Relaxed structures: P6222 CrSi2(10-10) on R3m GeTe(11-20)

3 cells of CrSi2(10-10) on 3 of GeTe(11-20), with [1-21-3] along [1-102]; the film is strained by −1.4% and −4.5% in the plane and +1.4% along its normal. The learned potential PET-MAD placed the film on the substrate, for up to three pairs of terminations. DFT then relaxed up to 6 Å on each side of the interface, with the rest of the substrate held and the rest of the film rigid, and the same atoms of each slab alone.

The interface (54 Cr, 33 Ge, 108 Si and 33 Te atoms), relaxed in r2SCAN+rVV10:
228
Lattice="4.6005 6.0019 0 -8.358 6.0019 0 0 0 60.48" pbc="T T F"
Te -0.215 2.761 7.494
Te -4.253 8.762 7.494
Te 0.066 8.762 7.494
Ge -4.338 6.07 7.764
Ge -0.019 6.07 7.764
Ge 4.301 6.07 7.764
Ge -2.24 2.937 9.375
Ge 2.08 2.937 9.375
Ge -1.959 8.939 9.375
Te -6.555 5.783 9.568
Te -2.236 5.783 9.568
Te 2.084 5.783 9.568
Ge -0.087 0.078 11.84
Te -0.178 2.795 11.761
Ge -4.125 6.08 11.84
Ge 0.194 6.08 11.84
Te -4.216 8.796 11.761
Te 0.103 8.796 11.761
Ge -2.038 2.988 13.824
Ge 2.281 2.988 13.824
Te -6.506 5.795 13.824
Te -2.186 5.795 13.824
Te 2.133 5.795 13.824
Ge -1.757 8.99 13.824
Te -0.167 2.794 15.913
Ge -4.057 5.989 15.913
Ge 0.262 5.989 15.913
Ge 4.582 5.989 15.913
Te -4.206 8.796 15.913
Te 0.114 8.796 15.913
Ge -2.038 2.988 18.001
Ge 2.281 2.988 18.001
Te -6.506 5.795 18.001
Te -2.186 5.795 18.001
Te 2.133 5.795 18.001
Ge -1.757 8.99 18.001
Te -0.167 2.794 20.089
Ge -4.057 5.989 20.089
Ge 0.262 5.989 20.089
Ge 4.582 5.989 20.089
Te -4.206 8.796 20.089
Te 0.114 8.796 20.089
Ge -2.038 2.988 22.178
Ge 2.281 2.988 22.178
Te -6.506 5.795 22.178
Te -2.186 5.795 22.178
Te 2.133 5.795 22.178
Ge -1.757 8.99 22.178
Te -0.179 2.789 24.237
Te -4.129 8.785 24.212
Ge -4.031 5.982 24.328
Ge 0.176 5.953 24.272
Ge 4.522 5.957 24.312
Te 0.124 8.793 24.314
Ge 2.239 2.963 26.142
Te 2.138 5.745 26.214
Ge -2.176 3.061 26.362
Te -6.556 5.77 26.411
Ge -1.708 9.005 26.415
Te -2.142 5.824 26.466
Te 0.014 2.707 28.327
Te -4.419 8.901 28.327
Te 0.244 9.03 28.496
Ge -8.289 5.955 28.595
Ge -3.395 6.512 28.927
Ge 2.169 5.584 29.027
Cr 2.031 3.222 30.224
Cr -4.981 5.043 30.203
Cr 0.681 7.061 30.294
Si -1.645 7.375 30.634
Si -0.312 3.42 30.806
Si -7.273 5.423 30.754
Si -5.715 7.155 31.157
Si -1.942 1.663 31.315
Si 1.291 5.083 31.396
Si -3.158 5.633 31.424
Si 0.018 9.054 31.36
Si -4.413 9.72 31.367
Cr 0.323 1.411 32.125
Cr -0.957 5.405 32.129
Cr -2.218 9.413 32.118
Si 1.993 3.087 32.67
Si -5.13 5.108 32.665
Si 0.728 7.101 32.706
Si -3.842 7.746 32.739
Si -2.576 3.706 32.768
Si 3.276 5.77 32.775
Si -0.286 3.422 33.343
Si -7.399 5.425 33.311
Si -1.561 7.427 33.292
Cr -1.945 1.76 34.019
Cr 1.334 5.098 33.997
Cr -3.202 5.759 34.015
Cr -5.769 7.1 33.979
Cr 0.074 9.097 33.99
Cr -4.453 9.768 34.011
Si 0.326 1.418 34.647
Si -2.188 9.425 34.648
Si -0.935 5.431 34.656
Si 1.963 3.085 35.248
Si -5.149 5.084 35.246
Si -2.572 3.773 35.26
Si 3.284 5.772 35.265
Si 0.704 7.087 35.257
Si -3.824 7.772 35.252
Cr -0.297 3.429 35.913
Cr -7.403 5.432 35.914
Cr -1.554 7.431 35.916
Si -1.946 1.769 36.551
Si 1.342 5.088 36.551
Si -3.198 5.77 36.551
Si -5.764 7.089 36.551
Si 0.089 9.09 36.551
Si -4.451 9.772 36.551
Si 0.323 1.428 37.182
Si -0.929 5.429 37.182
Si -2.182 9.431 37.182
Cr 1.959 3.089 37.82
Cr -2.568 3.766 37.817
Cr -5.146 5.09 37.82
Cr 3.285 5.767 37.817
Cr 0.707 7.09 37.82
Cr -3.82 7.767 37.817
Si -0.303 3.429 38.495
Si -7.408 5.43 38.495
Si -1.555 7.43 38.495
Si -1.953 1.778 39.078
Si 1.347 5.08 39.081
Si -3.205 5.779 39.078
Si -5.758 7.08 39.081
Si 0.095 9.081 39.081
Si -4.458 9.781 39.078
Cr 0.323 1.429 39.736
Cr -0.929 5.43 39.736
Cr -2.182 9.431 39.736
Si 1.968 3.088 40.381
Si -2.572 3.77 40.381
Si -5.138 5.088 40.381
Si 3.281 5.77 40.381
Si 0.716 7.089 40.381
Si -3.824 7.771 40.381
Si -0.303 3.429 41.013
Si -7.408 5.429 41.013
Si -1.555 7.43 41.013
Cr -1.941 1.765 41.647
Cr 1.333 5.09 41.65
Cr -3.194 5.767 41.647
Cr -5.773 7.09 41.65
Cr 0.08 9.091 41.65
Cr -4.446 9.768 41.647
Si 0.323 1.428 42.325
Si -0.929 5.43 42.325
Si -2.182 9.431 42.325
Si 1.974 3.079 42.911
Si -2.579 3.779 42.909
Si -5.132 5.08 42.911
Si 3.274 5.779 42.909
Si 0.721 7.08 42.911
Si -3.831 7.78 42.909
Cr -0.303 3.429 43.567
Cr -7.408 5.43 43.567
Cr -1.555 7.431 43.567
Si -1.946 1.769 44.212
Si 1.342 5.088 44.212
Si -3.198 5.77 44.212
Si -5.764 7.089 44.212
Si 0.089 9.09 44.212
Si -4.451 9.772 44.212
Si 0.323 1.428 44.843
Si -0.929 5.429 44.843
Si -2.182 9.431 44.843
Cr 1.959 3.089 45.48
Cr -2.568 3.766 45.478
Cr -5.146 5.09 45.48
Cr 3.285 5.767 45.478
Cr 0.707 7.09 45.48
Cr -3.82 7.767 45.478
Si -0.303 3.429 46.155
Si -7.408 5.43 46.155
Si -1.555 7.43 46.155
Si -1.953 1.778 46.739
Si 1.347 5.08 46.741
Si -3.205 5.779 46.739
Si -5.758 7.08 46.741
Si 0.095 9.081 46.741
Si -4.458 9.781 46.739
Cr 0.323 1.429 47.397
Cr -0.929 5.43 47.397
Cr -2.182 9.431 47.397
Si 1.966 3.087 48.025
Si -5.14 5.088 48.025
Si 0.713 7.088 48.025
Si -2.564 3.777 48.071
Si 3.289 5.777 48.071
Si -3.817 7.778 48.071
Si -0.297 3.418 48.698
Si -7.402 5.419 48.698
Si -1.549 7.42 48.698
Cr 1.332 5.09 49.239
Cr -5.774 7.09 49.239
Cr 0.079 9.091 49.239
Cr -1.944 1.772 49.283
Cr -3.197 5.774 49.283
Cr -4.449 9.775 49.283
Si 0.318 1.404 50.075
Si -0.934 5.405 50.075
Si -2.187 9.407 50.075
Si 1.984 3.082 50.506
Si -5.122 5.082 50.506
Si 0.731 7.083 50.506
Si -2.673 3.771 50.659
Si 3.18 5.771 50.659
Si -3.925 7.772 50.659
Cr -0.263 3.417 51.207
Cr -7.369 5.418 51.207
Cr -1.516 7.418 51.207
Si -1.987 1.787 52.027
Si -3.239 5.788 52.027
Si -4.492 9.789 52.027
Si 1.387 4.77 52.222
Si -5.718 6.77 52.222
Si 0.135 8.771 52.222
Si 0.308 1.415 52.626
Si -0.945 5.416 52.626
Si -2.197 9.418 52.626
Cr -2.576 3.787 52.995
Cr 3.276 5.787 52.995
Cr -3.829 7.788 52.995

The strained slab of P6222 CrSi2(10-10) alone (54 Cr and 108 Si atoms), relaxed in r2SCAN+rVV10:
162
Lattice="4.6005 6.0019 0 -8.358 6.0019 0 0 0 35.84" pbc="T T F"
Cr 1.889 3.024 6.602
Cr -5.217 5.024 6.602
Cr 0.636 7.025 6.602
Si -0.328 3.439 7.021
Si -7.433 5.44 7.021
Si -1.58 7.441 7.022
Si -1.97 1.696 7.588
Si 1.333 5.07 7.585
Si -3.223 5.698 7.588
Si -5.772 7.071 7.585
Si 0.081 9.072 7.585
Si -4.475 9.699 7.588
Cr 0.279 1.407 8.406
Cr -0.973 5.409 8.406
Cr -2.225 9.41 8.406
Si 1.953 3.084 8.967
Si -2.598 3.744 9.007
Si -5.152 5.085 8.967
Si 3.255 5.745 9.007
Si 0.701 7.086 8.967
Si -3.85 7.746 9.007
Si -0.325 3.425 9.579
Si -7.43 5.426 9.579
Si -1.577 7.426 9.579
Cr -1.971 1.758 10.283
Cr 1.304 5.092 10.261
Cr -3.223 5.76 10.283
Cr -5.801 7.093 10.262
Cr 0.052 9.093 10.262
Cr -4.476 9.761 10.283
Si 0.294 1.424 10.929
Si -0.959 5.425 10.929
Si -2.212 9.427 10.929
Si 1.938 3.084 11.523
Si -2.596 3.767 11.522
Si -5.168 5.085 11.523
Si 3.257 5.767 11.522
Si 0.685 7.085 11.523
Si -3.848 7.768 11.522
Cr -0.322 3.429 12.196
Cr -7.428 5.43 12.196
Cr -1.575 7.431 12.196
Si -1.969 1.768 12.827
Si 1.319 5.087 12.826
Si -3.221 5.769 12.827
Si -5.787 7.088 12.826
Si 0.066 9.088 12.826
Si -4.474 9.771 12.827
Si 0.3 1.427 13.458
Si -0.952 5.428 13.458
Si -2.205 9.429 13.458
Cr 1.936 3.088 14.095
Cr -2.591 3.765 14.093
Cr -5.169 5.089 14.095
Cr 3.262 5.765 14.093
Cr 0.684 7.089 14.095
Cr -3.843 7.766 14.093
Si -0.326 3.428 14.77
Si -7.431 5.428 14.77
Si -1.579 7.429 14.77
Si -1.976 1.777 15.354
Si 1.324 5.079 15.356
Si -3.228 5.778 15.354
Si -5.781 7.079 15.356
Si 0.072 9.08 15.356
Si -4.481 9.78 15.354
Cr 0.3 1.427 16.012
Cr -0.952 5.429 16.012
Cr -2.205 9.43 16.012
Si 1.945 3.087 16.657
Si -2.595 3.768 16.657
Si -5.16 5.087 16.657
Si 3.258 5.769 16.657
Si 0.693 7.088 16.657
Si -3.847 7.77 16.657
Si -0.326 3.427 17.288
Si -7.431 5.428 17.288
Si -1.578 7.429 17.288
Cr -1.964 1.764 17.923
Cr 1.31 5.089 17.925
Cr -3.217 5.765 17.923
Cr -5.796 7.089 17.925
Cr 0.057 9.09 17.925
Cr -4.469 9.767 17.923
Si 0.3 1.427 18.6
Si -0.952 5.428 18.6
Si -2.205 9.43 18.6
Si 1.951 3.078 19.186
Si -2.602 3.778 19.184
Si -5.155 5.078 19.186
Si 3.251 5.778 19.184
Si 0.698 7.079 19.186
Si -3.854 7.779 19.184
Cr -0.326 3.428 19.842
Cr -7.431 5.429 19.842
Cr -1.578 7.429 19.842
Si -1.969 1.768 20.487
Si 1.319 5.087 20.487
Si -3.221 5.769 20.487
Si -5.787 7.088 20.487
Si 0.066 9.088 20.487
Si -4.474 9.771 20.487
Si 0.3 1.427 21.118
Si -0.952 5.428 21.118
Si -2.205 9.429 21.118
Cr 1.936 3.088 21.755
Cr -2.591 3.765 21.753
Cr -5.169 5.089 21.755
Cr 3.262 5.765 21.753
Cr 0.684 7.089 21.755
Cr -3.843 7.766 21.753
Si -0.326 3.428 22.43
Si -7.431 5.428 22.43
Si -1.579 7.429 22.43
Si -1.976 1.777 23.014
Si 1.324 5.079 23.016
Si -3.228 5.778 23.014
Si -5.781 7.079 23.016
Si 0.072 9.08 23.016
Si -4.481 9.78 23.014
Cr 0.3 1.427 23.672
Cr -0.952 5.429 23.672
Cr -2.205 9.43 23.672
Si 1.943 3.086 24.3
Si -2.587 3.776 24.346
Si -5.163 5.086 24.3
Si 3.265 5.776 24.346
Si 0.69 7.087 24.3
Si -3.84 7.777 24.346
Si -0.32 3.417 24.973
Si -7.425 5.418 24.973
Si -1.572 7.418 24.973
Cr 1.309 5.088 25.515
Cr -5.797 7.089 25.515
Cr 0.056 9.09 25.515
Cr -1.967 1.771 25.559
Cr -3.22 5.772 25.559
Cr -4.472 9.774 25.559
Si 0.295 1.403 26.351
Si -0.957 5.404 26.351
Si -2.21 9.405 26.351
Si 1.961 3.081 26.781
Si -5.145 5.081 26.781
Si 0.708 7.082 26.781
Si -2.696 3.769 26.935
Si 3.157 5.77 26.935
Si -3.948 7.771 26.935
Cr -0.286 3.416 27.483
Cr -7.392 5.416 27.483
Cr -1.539 7.417 27.483
Si -2.01 1.785 28.302
Si -3.262 5.787 28.302
Si -4.515 9.788 28.302
Si 1.364 4.769 28.498
Si -5.741 6.769 28.498
Si 0.111 8.77 28.498
Si 0.284 1.414 28.901
Si -0.968 5.415 28.901
Si -2.22 9.416 28.901
Cr -2.599 3.785 29.27
Cr 3.253 5.786 29.27
Cr -3.852 7.787 29.27
